Relaxed crystal structures

LiMgIrSn (F-43m), relaxed in r2SCAN:
{"group": "F-43m", "cell": {"a": 6.374}, "sites": [["Li", "4a", 0, 0, 0], ["Mg", "4c", 0.25, 0.25, 0.25], ["Ir", "4b", 0.5, 0.5, 0.5], ["Sn", "4d", 0.75, 0.75, 0.75]]}

LiMgAgSn (F-43m), relaxed in r2SCAN:
{"group": "F-43m", "cell": {"a": 6.685}, "sites": [["Li", "4a", 0, 0, 0], ["Mg", "4c", 0.25, 0.25, 0.25], ["Ag", "4b", 0.5, 0.5, 0.5], ["Sn", "4d", 0.75, 0.75, 0.75]]}

Li2MgGa (F-43m), relaxed in r2SCAN:
{"group": "F-43m", "cell": {"a": 6.494}, "sites": [["Li", "4a", 0, 0, 0], ["Li", "4c", 0.25, 0.25, 0.25], ["Mg", "4b", 0.5, 0.5, 0.5], ["Ga", "4d", 0.75, 0.75, 0.75]]}

Li2MgCd (F-43m), relaxed in r2SCAN:
{"group": "F-43m", "cell": {"a": 6.751}, "sites": [["Li", "4a", 0, 0, 0], ["Li", "4c", 0.25, 0.25, 0.25], ["Mg", "4b", 0.5, 0.5, 0.5], ["Cd", "4d", 0.75, 0.75, 0.75]]}

Li2MgHg (F-43m), relaxed in r2SCAN:
{"group": "F-43m", "cell": {"a": 6.634}, "sites": [["Li", "4a", 0, 0, 0], ["Li", "4c", 0.25, 0.25, 0.25], ["Mg", "4b", 0.5, 0.5, 0.5], ["Hg", "4d", 0.75, 0.75, 0.75]]}

LiMgCdIn (F-43m), relaxed in r2SCAN:
{"group": "F-43m", "cell": {"a": 6.869}, "sites": [["Li", "4a", 0, 0, 0], ["Mg", "4c", 0.25, 0.25, 0.25], ["Cd", "4b", 0.5, 0.5, 0.5], ["In", "4d", 0.75, 0.75, 0.75]]}

LiMg2In (F-43m), relaxed in r2SCAN:
{"group": "F-43m", "cell": {"a": 6.916}, "sites": [["Li", "4a", 0, 0, 0], ["Mg", "4c", 0.25, 0.25, 0.25], ["Mg", "4b", 0.5, 0.5, 0.5], ["In", "4d", 0.75, 0.75, 0.75]]}

LiMgZnGa (F-43m), relaxed in r2SCAN:
{"group": "F-43m", "cell": {"a": 6.31}, "sites": [["Li", "4a", 0, 0, 0], ["Mg", "4c", 0.25, 0.25, 0.25], ["Zn", "4b", 0.5, 0.5, 0.5], ["Ga", "4d", 0.75, 0.75, 0.75]]}

LiMgHgIn (F-43m), relaxed in r2SCAN:
{"group": "F-43m", "cell": {"a": 6.835}, "sites": [["Li", "4a", 0, 0, 0], ["Mg", "4c", 0.25, 0.25, 0.25], ["Hg", "4b", 0.5, 0.5, 0.5], ["In", "4d", 0.75, 0.75, 0.75]]}

LiMgHgCd (F-43m), relaxed in r2SCAN:
{"group": "F-43m", "cell": {"a": 6.748}, "sites": [["Li", "4a", 0, 0, 0], ["Mg", "4c", 0.25, 0.25, 0.25], ["Cd", "4b", 0.5, 0.5, 0.5], ["Hg", "4d", 0.75, 0.75, 0.75]]}

LiMgAgIn (F-43m), relaxed in r2SCAN:
{"group": "F-43m", "cell": {"a": 6.635}, "sites": [["Li", "4a", 0, 0, 0], ["Mg", "4c", 0.25, 0.25, 0.25], ["Ag", "4b", 0.5, 0.5, 0.5], ["In", "4d", 0.75, 0.75, 0.75]]}

LiMgCdIn (F-43m), relaxed in PBEsol:
{"group": "F-43m", "cell": {"a": 6.845}, "sites": [["Li", "4a", 0, 0, 0], ["Mg", "4b", 0.5, 0.5, 0.5], ["Cd", "4c", 0.25, 0.25, 0.25], ["In", "4d", 0.75, 0.75, 0.75]]}

LiMgCdSn (F-43m), relaxed in PBEsol:
{"group": "F-43m", "cell": {"a": 6.886}, "sites": [["Li", "4a", 0, 0, 0], ["Mg", "4b", 0.5, 0.5, 0.5], ["Cd", "4c", 0.25, 0.25, 0.25], ["Sn", "4d", 0.75, 0.75, 0.75]]}

LiMgCdIn (I-4m2), relaxed in r2SCAN:
{"group": "I-4m2", "cell": {"a": 4.431, "c": 8.393}, "sites": [["Li", "2a", 0, 0, 0], ["Mg", "2b", 0, 0, 0.5], ["Cd", "2c", 0, 0.5, 0.25], ["In", "2d", 0, 0.5, 0.75]]}

LiMgCdIn (R-3m), relaxed in r2SCAN:
{"group": "R-3m", "cell": {"a": 4.82, "c": 25.368}, "sites": [["Li", "6c", 0, 0, 0.066], ["Mg", "6c", 0, 0, 0.1906], ["In", "6c", 0, 0, 0.3115], ["Cd", "6c", 0, 0, 0.4408]]}

LiMgCdIn (Pmn21), relaxed in r2SCAN:
{"group": "Pmn2_1", "cell": {"a": 4.859, "b": 5.262, "c": 6.375}, "sites": [["Li", "2a", 0, 0.8209, 0.25], ["Mg", "2a", 0, 0.8301, 0.7515], ["In", "2a", 0, 0.3235, -0.0011], ["Cd", "2a", 0, 0.3241, 0.5029]]}
